Relaxed structures: I4/m Nb21S8(110) on Pnnm Pd2B(101)

3 cells of Nb21S8(110) on 4 of Pd2B(101), with [001] along [010]; the film is strained by +1.9% and −4.9% in the plane and +1.9% along its normal. The learned potential PET-MAD placed the film on the substrate, for up to three pairs of terminations. DFT then relaxed up to 6 Å on each side of the interface, with the rest of the substrate held and the rest of the film rigid, and the same atoms of each slab alone.

The interface (40 B, 63 Nb, 80 Pd and 24 S atoms), relaxed in r2SCAN+rVV10:
207
Lattice="-10.2652 0 0 -5.1326 -11.3039 0 0 0 38.4" pbc="T T F"
Pd -13.581 -10.966 7.272
Pd -8.448 -10.966 7.272
Pd -9.514 -8.141 7.271
Pd -4.381 -8.141 7.271
Pd -8.448 -5.314 7.272
Pd -3.316 -5.314 7.272
Pd -9.514 -2.489 7.271
Pd -4.381 -2.489 7.271
B -10.269 -10.022 7.637
B -5.136 -10.022 7.637
B -12.83 -7.193 7.637
B -7.698 -7.193 7.637
B -10.269 -4.37 7.637
B -5.136 -4.37 7.637
B -7.698 -1.541 7.637
B -2.565 -1.541 7.637
Pd -12.006 -8.974 8.316
Pd -6.874 -8.974 8.316
Pd -11.087 -6.15 8.317
Pd -5.954 -6.15 8.317
Pd -6.874 -3.322 8.316
Pd -1.741 -3.322 8.316
Pd -5.954 -0.498 8.317
Pd -0.822 -0.498 8.317
Pd -14.646 -9.88 9.672
Pd -9.514 -9.88 9.672
Pd -8.447 -7.053 9.673
Pd -3.314 -7.053 9.673
Pd -9.514 -4.228 9.672
Pd -4.381 -4.228 9.672
Pd -8.447 -1.401 9.673
Pd -3.314 -1.401 9.673
B -12.84 -8.915 10.273
B -7.707 -8.915 10.273
B -10.258 -6.091 10.271
B -5.126 -6.091 10.271
B -7.707 -3.263 10.273
B -2.574 -3.263 10.273
B -10.258 -0.44 10.271
B -5.126 -0.44 10.271
Pd -12.034 -10.733 10.944
Pd -6.901 -10.733 10.944
Pd -11.058 -7.909 10.945
Pd -5.926 -7.909 10.945
Pd -12.034 -5.081 10.944
Pd -6.901 -5.081 10.944
Pd -11.058 -2.257 10.945
Pd -5.926 -2.257 10.945
Pd -13.63 -8.812 12.228
Pd -8.497 -8.812 12.228
Pd -9.467 -5.986 12.228
Pd -4.334 -5.986 12.228
Pd -8.497 -3.16 12.228
Pd -3.365 -3.16 12.228
Pd -9.467 -0.334 12.228
Pd -4.334 -0.334 12.228
B -12.832 -10.648 12.888
B -7.699 -10.648 12.888
B -10.265 -7.822 12.888
B -5.133 -7.822 12.888
B -7.699 -4.996 12.888
B -2.566 -4.996 12.888
B -10.265 -2.17 12.888
B -5.133 -2.17 12.888
Pd -11.064 -9.659 13.549
Pd -5.931 -9.659 13.549
Pd -12.033 -6.832 13.549
Pd -6.9 -6.832 13.549
Pd -11.064 -4.006 13.549
Pd -5.931 -4.006 13.549
Pd -6.9 -1.181 13.549
Pd -1.768 -1.181 13.549
Pd -8.508 -10.519 14.823
Pd -9.491 -7.756 14.839
Pd -4.249 -7.762 14.824
Pd -3.335 -4.946 14.82
Pd -9.431 -2.05 14.842
Pd -4.353 -2.028 14.809
Pd -13.598 -10.533 14.861
Pd -8.499 -4.878 14.853
B -7.714 -6.775 15.445
B -5.141 -3.851 15.439
B -10.303 -9.614 15.527
B -5.153 -9.499 15.527
B -10.257 -3.867 15.538
B -2.553 -1.024 15.459
B -12.771 -6.721 15.601
B -7.728 -1.036 15.596
Pd -5.9 -5.785 15.911
Pd -1.806 -2.872 15.941
Pd -6.888 -2.844 16.065
Pd -0.756 -0.087 16.082
Pd -11.976 -8.536 16.156
Pd -6.902 -8.508 16.267
Pd -11.055 -5.67 16.294
Pd -6.04 -0.051 16.39
Pd -8.629 -6.565 17.314
Pd -4.216 -3.926 17.261
Pd -3.518 -0.986 17.305
Pd -9.393 -9.592 17.439
Pd -4.363 -9.446 17.443
Pd -9.363 -3.519 17.441
Pd -3.433 -6.737 17.575
B -5.309 -5.764 17.828
Pd -8.372 -0.945 17.767
B -10.246 -0.003 17.991
Pd -6.83 -4.397 18.233
Pd -12.07 -4.112 18.301
B -10.065 -5.197 18.369
B -5.164 -0.016 18.384
B -7.965 -8.328 18.462
Pd -6.86 -10.169 18.655
B -3.19 -2.501 18.709
Pd -1.168 -1.628 18.74
Pd -12.312 -9.175 18.752
Pd -6.124 -7.499 18.916
Pd -5.221 -2.311 19.158
Pd -9.958 -7.883 19.328
B -13.469 -7.588 19.714
B -8.162 -2.06 19.732
Nb -11.741 -6.02 19.789
Nb -8.323 -5.684 19.86
Nb -4.57 -5.398 19.893
Nb -3.376 -0.41 20.082
Nb -6.667 -0.246 20.149
Nb -9.703 -0.283 20.209
Nb -9.938 -3.56 20.632
Nb -2.986 -3.506 20.861
Nb -4.785 -8.756 21.027
Nb -6.662 -3.554 20.966
Nb -8.102 -8.777 21.093
Nb -11.753 -8.703 21.328
S -6.521 -10.553 21.538
S -9.974 -10.451 21.659
S -13.371 -10.435 21.769
Nb -6.508 -6.626 21.83
Nb -9.925 -6.622 21.903
Nb -3.128 -6.618 21.928
Nb -1.395 -1.711 22.004
Nb -4.86 -1.693 22.129
Nb -8.253 -1.705 22.172
Nb -11.639 -4.664 22.917
Nb -8.257 -4.672 22.942
Nb -4.836 -4.65 22.959
Nb -8.23 -11.113 23.333
Nb -15.109 -11.107 23.368
Nb -11.647 -11.101 23.4
S -11.649 -7.151 23.626
S -8.219 -7.17 23.585
S -4.837 -7.144 23.632
Nb -13.399 -8.967 23.999
Nb -9.909 -8.981 23.967
Nb -6.519 -8.976 23.959
Nb -9.978 -2.836 24.1
Nb -6.531 -2.834 24.118
Nb -3.092 -2.829 24.095
Nb -9.952 -5.947 25.029
Nb -6.536 -5.946 25.038
Nb -3.1 -5.949 25.043
Nb -8.245 -0.876 25.488
Nb -4.823 -0.876 25.488
Nb -1.401 -0.876 25.488
S -13.376 -7.991 26.25
S -9.954 -7.991 26.25
S -6.533 -7.991 26.25
Nb -11.665 -4.045 26.157
Nb -8.243 -4.045 26.157
Nb -4.822 -4.045 26.157
Nb -11.665 -9.834 26.351
Nb -8.243 -9.834 26.351
Nb -4.821 -9.834 26.351
S -9.955 -2.371 26.706
S -6.534 -2.371 26.706
S -3.112 -2.371 26.706
S -13.373 -11.098 27.719
S -9.951 -11.098 27.719
S -6.53 -11.098 27.719
Nb -11.667 -6.736 27.684
Nb -8.245 -6.736 27.684
Nb -4.824 -6.736 27.684
Nb -9.958 -4.38 28.508
Nb -6.536 -4.38 28.508
Nb -3.114 -4.38 28.508
Nb -8.244 -2.021 28.619
Nb -4.822 -2.021 28.619
Nb -1.4 -2.021 28.619
Nb -13.373 -8.826 28.711
Nb -9.951 -8.826 28.711
Nb -6.53 -8.826 28.711
Nb -15.081 -11.009 29.613
Nb -11.659 -11.009 29.613
Nb -8.238 -11.009 29.613
S -9.953 -6.49 29.711
S -6.532 -6.49 29.711
S -3.11 -6.49 29.711
S -11.67 -3.846 30.367
S -8.248 -3.846 30.367
S -4.827 -3.846 30.367
Nb -11.661 -8.048 30.603
Nb -8.239 -8.048 30.603
Nb -4.818 -8.048 30.603
Nb -9.957 -2.088 30.738
Nb -6.535 -2.088 30.738
Nb -3.114 -2.088 30.738
S -13.375 -9.875 31.159
S -9.953 -9.875 31.159
S -6.531 -9.875 31.159

The strained slab of I4/m Nb21S8(110) alone (63 Nb and 24 S atoms), relaxed in r2SCAN+rVV10:
87
Lattice="-10.2652 0 0 -5.1326 -11.3039 0 0 0 25.6" pbc="T T F"
S -6.524 -9.916 7.073
Nb -11.662 -5.351 7.239
Nb -8.214 -5.402 7.239
Nb -4.808 -5.394 7.233
Nb -6.502 -0.658 7.679
Nb -10.086 -0.409 7.762
Nb -2.974 -0.402 7.761
Nb -9.914 -3.5 8.226
Nb -3.131 -3.488 8.225
Nb -6.517 -3.512 8.264
Nb -11.657 -8.765 8.723
Nb -8.141 -8.838 8.669
Nb -4.902 -8.842 8.676
S -13.364 -10.496 8.767
S -9.942 -10.485 8.805
Nb -9.92 -6.518 9.074
Nb -6.523 -6.495 9.117
Nb -3.118 -6.515 9.078
Nb -8.226 -1.659 9.528
Nb -4.82 -1.658 9.54
Nb -1.394 -1.602 9.543
Nb -11.656 -4.626 10.27
Nb -8.231 -4.634 10.288
Nb -4.809 -4.634 10.288
Nb -15.06 -10.991 10.643
Nb -11.659 -11.016 10.67
Nb -8.248 -10.995 10.66
S -11.654 -7.123 10.844
S -8.239 -7.143 10.855
S -4.808 -7.141 10.855
Nb -13.354 -8.919 11.324
Nb -9.949 -8.922 11.321
Nb -6.522 -8.916 11.318
Nb -9.944 -2.781 11.476
Nb -6.525 -2.789 11.491
Nb -3.101 -2.783 11.48
Nb -9.947 -5.903 12.3
Nb -6.521 -5.909 12.317
Nb -3.099 -5.904 12.298
Nb -8.237 -0.806 12.833
Nb -4.815 -0.806 12.833
Nb -1.394 -0.806 12.833
Nb -11.658 -3.975 13.502
Nb -8.236 -3.975 13.502
Nb -4.814 -3.975 13.502
S -13.369 -7.921 13.595
S -9.947 -7.921 13.595
S -6.525 -7.921 13.595
Nb -11.657 -9.764 13.696
Nb -8.235 -9.764 13.696
Nb -4.814 -9.764 13.696
S -9.948 -2.301 14.051
S -6.526 -2.301 14.051
S -3.104 -2.301 14.051
Nb -11.66 -6.666 15.029
Nb -8.238 -6.666 15.029
Nb -4.816 -6.666 15.029
S -13.366 -11.028 15.064
S -9.944 -11.028 15.064
S -6.522 -11.028 15.064
Nb -9.95 -4.311 15.853
Nb -6.528 -4.311 15.853
Nb -3.107 -4.311 15.853
Nb -8.236 -1.951 15.964
Nb -4.815 -1.951 15.964
Nb -1.393 -1.951 15.964
Nb -13.366 -8.756 16.056
Nb -9.944 -8.756 16.056
Nb -6.522 -8.756 16.056
Nb -15.074 -10.939 16.958
Nb -11.652 -10.939 16.958
Nb -8.23 -10.939 16.958
S -9.946 -6.42 17.056
S -6.524 -6.42 17.056
S -3.103 -6.42 17.056
S -11.663 -3.776 17.712
S -8.241 -3.776 17.712
S -4.819 -3.776 17.712
Nb -11.654 -7.978 17.948
Nb -8.232 -7.978 17.948
Nb -4.81 -7.978 17.948
Nb -9.95 -2.018 18.083
Nb -6.528 -2.018 18.083
Nb -3.106 -2.018 18.083
S -13.367 -9.805 18.504
S -9.946 -9.805 18.504
S -6.524 -9.805 18.504
